Relaxed surfaces of Al2BiSb (I-42d)

Miller indices refer to the conventional cell with roughly a = 6.3 Å, c = 12.7 Å. A slab's termination, or an adsorbate's site, needn't be the most stable one. Unless it was free, the lattice is the bulk crystal's, which may come from another functional.

A (110) slab (12 Al, 6 Bi and 6 Sb atoms), relaxed in r2SCAN+rVV10:
24
Lattice="7.649 0 0 -2.5474 7.2123 0 0 0 25.5831" pbc="T T F"
Bi 2.647 3.528 6.934
Sb -2.491 7.178 7.019
Al 0.293 2.475 7.842
Al 2.876 6.101 7.816
Al -1.403 6.354 9.321
Al 3.72 2.836 9.388
Bi 3.712 0.087 9.54
Sb 6.269 3.68 9.502
Bi 7.576 0.049 11.634
Sb 2.47 3.666 11.624
Al -0.067 2.798 11.685
Al 2.443 6.341 11.787
Al 3.717 2.735 13.796
Bi 6.302 3.655 13.949
Al -1.341 6.405 13.898
Sb 3.744 0.059 13.959
Bi 2.438 3.693 16.043
Sb 7.543 0.073 16.081
Al 2.446 6.442 16.195
Al -0.13 2.748 16.262
Al -0.981 6.081 17.741
Al 4.15 2.494 17.768
Sb -1.217 3.572 18.564
Bi 1.373 7.134 18.649

A (102) slab (20 Al, 10 Bi and 10 Sb atoms), relaxed in r2SCAN+rVV10:
40
Lattice="6.2468 0 0 0 17.6655 0 0 0 23.3731" pbc="T T F"
Bi 0.092 13.235 6.947
Bi 0.118 0.004 6.959
Sb 0.064 8.835 7.046
Sb 0.09 4.435 7.056
Al 5.054 2.245 7.799
Al 5.077 6.626 7.822
Al 5.039 11.011 7.844
Al 5.018 15.461 7.821
Al 1.333 4.421 9.429
Al 1.389 8.891 9.373
Al 1.438 13.245 9.365
Al 1.379 17.606 9.422
Bi 2.95 2.199 9.491
Bi 2.95 6.637 9.484
Sb 2.97 11.049 9.488
Sb 2.97 15.446 9.493
Al 4.609 2.207 11.687
Sb 6.134 4.419 11.705
Al 4.555 6.596 11.716
Bi 6.155 8.836 11.706
Al 4.503 11.039 11.687
Bi 6.155 13.243 11.667
Al 4.555 15.483 11.657
Sb 6.134 17.66 11.668
Bi 2.95 2.214 13.882
Sb 2.97 6.633 13.88
Sb 2.97 11.03 13.885
Bi 2.95 15.442 13.889
Al 1.333 17.658 13.944
Al 1.379 4.473 13.951
Al 1.438 8.834 14.008
Al 1.389 13.188 14
Al 5.039 11.067 15.529
Al 5.054 2.168 15.574
Al 5.018 6.618 15.553
Al 5.077 15.453 15.551
Sb 0.064 13.244 16.327
Sb 0.09 17.644 16.317
Bi 0.118 4.41 16.414
Bi 0.092 8.844 16.426

A (211) slab (16 Al, 8 Bi and 8 Sb atoms), relaxed in r2SCAN+rVV10 with the first 12 atoms held:
32
Lattice="7.649 0 0 -0.0034 11.6855 0 0 0 24.9747" pbc="T T F"
Bi 6.372 5.842 10.638
Al 3.799 6.692 11.028
Bi 5.098 1.669 11.319
Al 2.525 2.549 11.635
Sb 3.821 9.181 12.001
Al 1.294 10 12.292
Sb 2.547 5.008 12.683
Al 0.021 5.797 13.048
Bi 1.274 0.834 13.364
Al 6.35 1.684 13.754
Bi 7.646 8.346 14.046
Al 5.072 9.226 14.362
Sb 4.892 2.652 7.196
Bi 4.132 11.434 7.601
Al 2.938 4.07 8.242
Bi 2.95 6.817 8.335
Al 1.746 0.075 8.809
Sb 1.081 2.565 9.328
Al 0.531 7.433 9.373
Al 6.165 3.311 9.475
Sb 0.017 10.016 9.873
Al 5.03 10.86 10.214
Sb 6.294 4.22 14.67
Al 3.735 5.085 15.107
Sb 5.039 11.679 15.346
Al 2.584 0.919 15.927
Al 1.8 8.827 16.051
Al 0.312 3.039 16.35
Bi 4.128 7.524 16.334
Al 7.225 0.58 16.69
Bi 2.839 3.424 17.109
Sb 1.511 10.845 17.692

A (116) slab (24 Al, 12 Bi and 12 Sb atoms), relaxed in r2SCAN+rVV10 with the first 16 atoms held:
48
Lattice="8.8342 0 0 0 14.649 0 0 0 24.3626" pbc="T T F"
Sb 2.209 1.995 10.996
Bi 6.626 1.995 10.996
Sb 0 9.32 10.996
Bi 4.417 9.32 10.996
Al 6.586 4.695 11.45
Al 4.457 12.019 11.45
Al 2.249 4.622 11.484
Al 8.794 11.947 11.484
Bi 0 5.324 12.879
Sb 4.417 5.324 12.879
Bi 2.209 12.649 12.879
Sb 6.626 12.649 12.879
Al 2.168 0.699 13.332
Al 0.04 8.024 13.332
Al 6.666 0.626 13.367
Al 4.377 7.951 13.367
Bi 5.155 2.533 6.978
Bi 5.888 9.858 6.978
Sb 8.178 2.573 7.06
Sb 2.865 9.897 7.06
Al 8.686 4.833 8.25
Al 4.569 4.88 8.169
Al 2.356 12.157 8.25
Al 6.474 12.204 8.169
Bi 2.213 5.993 9.031
Bi 8.83 13.317 9.031
Sb 6.625 6.186 9.17
Sb 4.418 13.51 9.17
Al 4.422 1.538 9.513
Al 8.823 1.505 9.475
Al 2.22 8.83 9.475
Al 6.621 8.862 9.513
Bi 4.45 1.424 14.716
Sb 8.819 1.367 14.701
Sb 2.224 8.692 14.701
Bi 6.593 8.749 14.716
Al 4.442 4.147 15.319
Al 6.601 11.472 15.319
Al 0.015 3.984 15.416
Al 2.194 11.309 15.416
Al 1.304 6.706 16.223
Al 7.555 6.695 16.202
Al 0.904 14.03 16.223
Al 3.488 14.02 16.202
Sb 6.604 4.384 16.848
Sb 4.439 11.709 16.848
Bi 2.288 4.357 16.996
Bi 8.755 11.682 16.996
